Relaxed structures: Im-3m K(111) on P63/mmc AuSn(0001)

1 cell of K(111) on 3 of AuSn(0001), with [1-10] along [1-100]; the film is strained by +0.1% and +0.1% in the plane and +0.1% along its normal. The learned potential PET-MAD placed the film on the substrate, for up to three pairs of terminations. DFT then relaxed up to 6 Å on each side of the interface, with the rest of the substrate held and the rest of the film rigid, and the same atoms of each slab alone.

The interface (Au15K8Sn15), relaxed in r2SCAN+rVV10:
38
Lattice="0 7.5072 0 -6.5014 -3.7536 0 0 0 38.4" pbc="T T F"
Sn -4.341 -2.502 7.565
Sn -2.174 1.251 7.565
Sn -0.007 5.005 7.565
Au -4.341 0 8.751
Au -0.006 0 8.751
Au -2.173 3.754 8.751
Sn -2.17 -1.251 10.199
Sn -4.337 2.502 10.199
Sn -0.003 2.502 10.199
Au -4.337 -0.001 11.628
Au -0.003 0 11.628
Au -2.17 3.753 11.628
Sn -4.334 -2.502 13.037
Sn -2.167 1.251 13.037
Sn 0 5.005 13.037
Au -4.334 0 14.433
Au 0 0 14.433
Au -2.167 3.754 14.433
Sn -6.39 -1.285 15.921
Sn -2.25 -1.274 15.918
Sn -4.316 2.391 15.879
Au -6.49 3.565 17.192
Au -2.126 3.61 17.174
Au -4.308 -0.024 17.541
Sn -4.34 4.906 18.489
Sn -1.89 1.247 18.683
Sn -0.19 4.974 18.733
Au -4.3 1.796 19.945
Au -2.312 3.744 20.082
Au -6.293 3.768 20.164
K -2.619 -0.819 21.311
K -6.217 -0.8 21.648
K -4.135 3.102 22.895
K -1.466 -0.819 25.178
K -5.781 -0.826 26.343
K -3.609 2.933 28.096
K -1.43 -0.81 29.427
K -5.759 -0.802 30.753

The strained slab of Im-3m K(111) alone (K8), relaxed in r2SCAN+rVV10:
8
Lattice="0 7.5072 0 -6.5014 -3.7536 0 0 0 24" pbc="T T F"
K -1.617 -0.877 6.939
K -5.965 -0.88 8.182
K -3.807 2.871 9.597
K -1.643 -0.874 11.35
K -5.986 -0.879 12.651
K -3.814 2.88 14.404
K -1.635 -0.864 15.735
K -5.964 -0.855 17.061

The interface (Au15K8Sn15), relaxed in r2SCAN+rVV10:
38
Lattice="0 7.5072 0 -6.5014 -3.7536 0 0 0 38.4" pbc="T T F"
Au -4.341 -0.011 7.293
Au -2.173 3.743 7.293
Au -0.006 7.496 7.293
Sn -2.172 1.244 8.464
Sn -4.339 4.998 8.464
Sn -0.005 4.998 8.464
Au -6.499 -3.75 10.102
Au -4.332 0.003 10.102
Au -2.164 3.757 10.102
Sn -6.499 -1.25 11.461
Sn -2.165 -1.25 11.461
Sn -4.332 2.504 11.461
Au -4.334 0 12.901
Au 0 0 12.901
Au -2.167 3.754 12.901
Sn -4.334 -2.502 14.298
Sn -2.167 1.251 14.298
Sn 0 5.005 14.298
Au -4.338 0.002 15.695
Au -0.007 0 15.694
Au -2.17 3.757 15.697
Sn -2.177 -1.245 17.185
Sn -4.343 2.504 17.171
Sn -0.016 2.513 17.172
Au -6.483 -3.736 18.539
Au -4.358 0.003 18.547
Au -2.185 3.745 18.552
Sn -4.323 -2.486 19.704
Sn -2.169 1.222 19.659
Sn -0.029 5.026 19.662
K -4.326 2.442 22.002
K -0.061 2.547 22.008
K -2.131 6.274 22.158
K -4.907 -2.731 25.638
K -2.716 1.042 26.638
K -0.544 4.801 28.391
K -4.866 -2.696 29.722
K -2.694 1.066 31.049
